Relaxed point defects in Ag2Ga2Se3S (C2)

Each is one defect in a periodic cell, named by the atoms that it adds and removes. Nearby atoms may have rearranged, and its site needn't be the most stable one. Unless it was free, the lattice is the bulk crystal's, which may come from another functional.

One Se vacancy (Ag12Ga12S6Se17, charge +2), relaxed in r2SCAN:
47
Lattice="-3.3693 9.0196 -5.1574 3.3693 9.0196 5.1574 5.5534 0 -10.3665" pbc="T T T"
Ga 2.763 11.636 -12.919
Se 3.377 7.335 -11.766
Ag 1.334 8.905 -11.236
Ag 3.661 11.991 -9.565
Ag 3.229 6.279 -9.393
Se 1.658 10.394 -8.982
Ga 5.982 8.909 -8.425
Ga 5.982 14.933 -8.411
S 4.109 1.702 -7.796
S 4.145 13.745 -7.792
S 4.131 7.798 -7.705
Ga 2.26 2.94 -7.1
Ga 2.262 9.007 -7.105
Ga 2.286 14.952 -7.122
Se 0.493 7.444 -6.608
Se 6.722 10.41 -6.648
Se 0.54 13.353 -6.553
Se 6.577 4.539 -6.541
Ag 4.67 11.96 -6.137
Ag -1.567 8.949 -6.001
Ag 4.499 6.08 -5.943
Se 2.778 4.274 -5.186
Se 2.776 10.367 -5.187
Se 2.774 16.303 -5.186
Ag 1.057 6.081 -4.43
Ag 7.117 8.95 -4.37
Ag 0.883 11.96 -4.235
Se -1.023 4.543 -3.829
Se 5.059 7.443 -3.765
Se 5.014 13.353 -3.82
Se -1.168 10.411 -3.725
Ga 3.296 2.939 -3.273
Ga 3.293 9.009 -3.268
Ga 3.268 14.951 -3.251
S 1.425 7.8 -2.669
S 1.446 1.702 -2.578
S 1.411 13.743 -2.577
Ga -0.429 14.929 -1.962
Ga -0.427 8.909 -1.948
Se 3.899 10.395 -1.391
Ag 2.323 6.279 -0.979
Ag 1.894 11.988 -0.8
Se -0.002 10.27 -0.004
Se -0.002 16.265 -0.005
Ag 4.215 8.908 0.867
Se 2.176 7.332 1.396
Ga 2.791 11.633 2.542

One Se vacancy (Ag12Ga12S6Se17), loosely relaxed in r2SCAN:
47
Lattice="-3.3693 9.0196 -5.1574 3.3693 9.0196 5.1574 5.5534 0 -10.3665" pbc="T T T"
Se 3.412 7.436 -11.904
Se 3.361 13.447 -11.846
Ag 1.337 8.939 -11.231
Se 5.45 10.268 -10.519
Ag 3.688 6.083 -9.548
Ag 3.664 12.037 -9.538
Se 1.658 10.394 -8.944
Ga 6.312 2.895 -8.583
Ga 5.981 8.974 -8.508
Ga 6.061 14.918 -8.465
S 4.376 1.749 -7.82
S 4.183 13.768 -7.776
S 4.134 7.782 -7.727
Ga 2.429 2.905 -7.167
Ga 2.206 8.929 -7.099
Ga 2.305 14.976 -7.135
Se 6.589 10.456 -6.673
Se 0.331 7.485 -6.578
Se 0.602 13.368 -6.503
Ag 4.67 5.948 -6.014
Ag 4.481 11.942 -5.976
Se 2.789 16.316 -5.175
Se 2.814 4.208 -5.146
Se 2.508 10.341 -5.098
Ag -1.529 9.554 -4.963
Ag 0.945 5.977 -4.445
Ag 7.205 9.051 -4.423
Se 5.114 7.444 -3.827
Se 5.076 13.433 -3.776
Ag 0.122 11.347 -3.741
Ga 3.291 8.942 -3.27
Ga 3.226 14.926 -3.228
Ga 3.261 2.892 -3.137
S 1.292 13.674 -2.777
S 1.441 7.716 -2.651
S 1.45 1.645 -2.308
Ga -0.446 9.037 -2.302
Ga -0.473 2.922 -1.988
Ga -0.43 15.017 -2.015
Se 3.973 10.41 -1.447
Ag 1.783 11.91 -1.047
Ag 1.925 5.932 -0.936
Se -0.01 4.314 -0.05
Se 0.161 16.347 -0.034
Ag 4.33 9.092 0.924
Se 2.255 7.468 1.334
Se 2.276 13.352 1.299

One Se vacancy (Ag12Ga12S6Se17, charge -2), loosely relaxed in r2SCAN:
47
Lattice="-3.3693 9.0196 -5.1574 3.3693 9.0196 5.1574 5.5534 0 -10.3665" pbc="T T T"
Se 3.41 7.54 -11.958
Se 3.339 13.388 -11.957
Ag 1.301 8.982 -11.285
Se 5.375 4.462 -10.484
Se 5.46 10.183 -10.428
Ag 3.551 6.227 -9.612
Ag 3.735 12.072 -9.628
Se 1.684 10.408 -8.964
Ga 6.225 2.766 -8.842
Ga 5.986 8.991 -8.432
Ga 6.073 14.973 -8.428
S 4.199 1.814 -7.8
S 4.22 13.746 -7.778
S 4.143 7.744 -7.688
Ga 2.325 2.901 -7.128
Ga 2.229 8.917 -7.121
Ga 2.342 14.944 -7.13
Se 0.317 7.515 -6.614
Se 6.674 10.459 -6.62
Se 0.696 13.29 -6.503
Ag 4.696 5.873 -6.012
Ag 4.552 11.916 -5.981
Se 2.778 16.322 -5.183
Se 2.749 4.246 -5.133
Se 2.62 10.264 -5.125
Ag -1.723 9.698 -4.855
Ag 0.889 6.076 -4.424
Ag 7.251 9.035 -4.388
Se 5.179 7.403 -3.822
Se 5.033 13.448 -3.767
Ag 0.268 11.294 -3.68
Ga 3.318 8.846 -3.262
Ga 3.264 2.898 -3.171
Ga 3.209 14.934 -3.228
S 1.296 13.686 -2.769
S 1.616 7.543 -2.516
S 1.443 1.706 -2.359
Ga -0.22 9.08 -2.416
Ga -0.46 3.009 -1.998
Ga -0.468 14.977 -1.985
Se 3.874 10.399 -1.446
Ag 1.684 11.896 -1.012
Ag 2.008 5.775 -0.754
Se 0.178 16.337 -0.046
Ag 4.3 9.119 0.916
Se 2.249 13.388 1.27
Se 2.263 7.474 1.395

One Se vacancy (Ag12Ga12S6Se17, charge -1, atomic moments summing to 0.7 μB), loosely relaxed in r2SCAN:
47
Lattice="-3.3693 9.0196 -5.1574 3.3693 9.0196 5.1574 5.5534 0 -10.3665" pbc="T T T"
Se 3.412 7.481 -11.925
Se 3.348 13.424 -11.909
Ag 1.319 8.953 -11.245
Se 5.442 4.388 -10.461
Se 5.446 10.218 -10.474
Ag 3.613 6.156 -9.576
Ag 3.7 12.066 -9.59
Se 1.675 10.406 -8.953
Ga 6.259 2.847 -8.708
Ga 5.984 8.978 -8.474
Ga 6.071 14.945 -8.447
S 4.285 1.78 -7.8
S 4.206 13.757 -7.779
S 4.142 7.763 -7.707
Ga 2.373 2.902 -7.154
Ga 2.218 8.921 -7.114
Ga 2.327 14.967 -7.144
Se 0.327 7.499 -6.61
Se 6.629 10.454 -6.649
Se 0.657 13.334 -6.512
Ag 4.675 5.907 -6.004
Ag 4.512 11.922 -5.981
Se 2.778 16.319 -5.182
Se 2.774 4.223 -5.143
Se 2.563 10.295 -5.109
Ag -1.694 9.702 -4.846
Ag 0.911 6.029 -4.442
Ag 7.285 9.049 -4.409
Se 5.168 7.434 -3.833
Se 5.049 13.436 -3.778
Ag 0.236 11.28 -3.675
Ga 3.312 8.881 -3.269
Ga 3.261 2.897 -3.154
Ga 3.218 14.929 -3.231
S 1.294 13.677 -2.779
S 1.533 7.617 -2.581
Ga -0.34 9.041 -2.354
S 1.447 1.677 -2.322
Ga -0.471 2.96 -2.005
Ga -0.445 15 -2.008
Se 3.919 10.405 -1.454
Ag 1.713 11.896 -1.039
Ag 1.967 5.844 -0.833
Se 0.192 16.34 -0.047
Ag 4.317 9.121 0.92
Se 2.259 13.367 1.277
Se 2.266 7.475 1.361

One Se vacancy (Ag12Ga12S6Se17, charge +1, atomic moments summing to 0.7 μB), relaxed in r2SCAN:
47
Lattice="-3.3693 9.0196 -5.1574 3.3693 9.0196 5.1574 5.5534 0 -10.3665" pbc="T T T"
Se 3.223 7.337 -11.665
Se 3.604 13.223 -11.699
Ag 1.269 9.106 -11.272
Ag 3.79 5.794 -9.462
Ag 3.684 11.909 -9.336
Se 1.627 10.388 -8.931
Ga 6.065 14.941 -8.425
Ga 6.069 8.979 -8.298
Ga 5.138 3.911 -8.144
S 4.121 1.843 -7.806
S 4.203 7.743 -7.768
S 4.148 13.826 -7.801
Ga 2.309 8.891 -7.166
Ga 2.278 15.014 -7.19
Ga 2.18 2.84 -7.133
Se 0.591 7.304 -6.601
Ag -1.496 8.796 -6.507
Se 6.664 10.432 -6.496
Ag 4.78 5.786 -6.173
Ag 4.564 11.996 -6.143
Se 2.773 4.241 -5.237
Se 2.732 10.267 -5.224
Se 2.826 16.336 -5.241
Ag 1.345 12.312 -4.579
Ag 0.829 5.761 -4.35
Ag 7.098 8.966 -4.252
Se 5.04 7.377 -3.911
Se 4.99 13.335 -3.83
Ga 3.32 8.939 -3.297
Ga 3.295 14.951 -3.309
Ga 3.246 2.959 -3.25
S 1.305 7.789 -2.92
S 1.376 1.779 -2.624
S 1.412 13.816 -2.61
Ga -0.509 2.937 -1.926
Ga -0.455 14.991 -1.882
Se 3.781 4.555 -1.496
Se 3.807 10.307 -1.39
Ga -0.178 8.294 -1.342
Ag 1.765 6.292 -0.967
Ag 1.804 11.953 -1.007
Se 0.314 4.243 -0.105
Se 0.038 10.2 0.022
Se 0.108 16.385 0.04
Ag 4.336 8.93 0.893
Se 2.15 13.298 1.345
Se 2.248 7.41 1.444
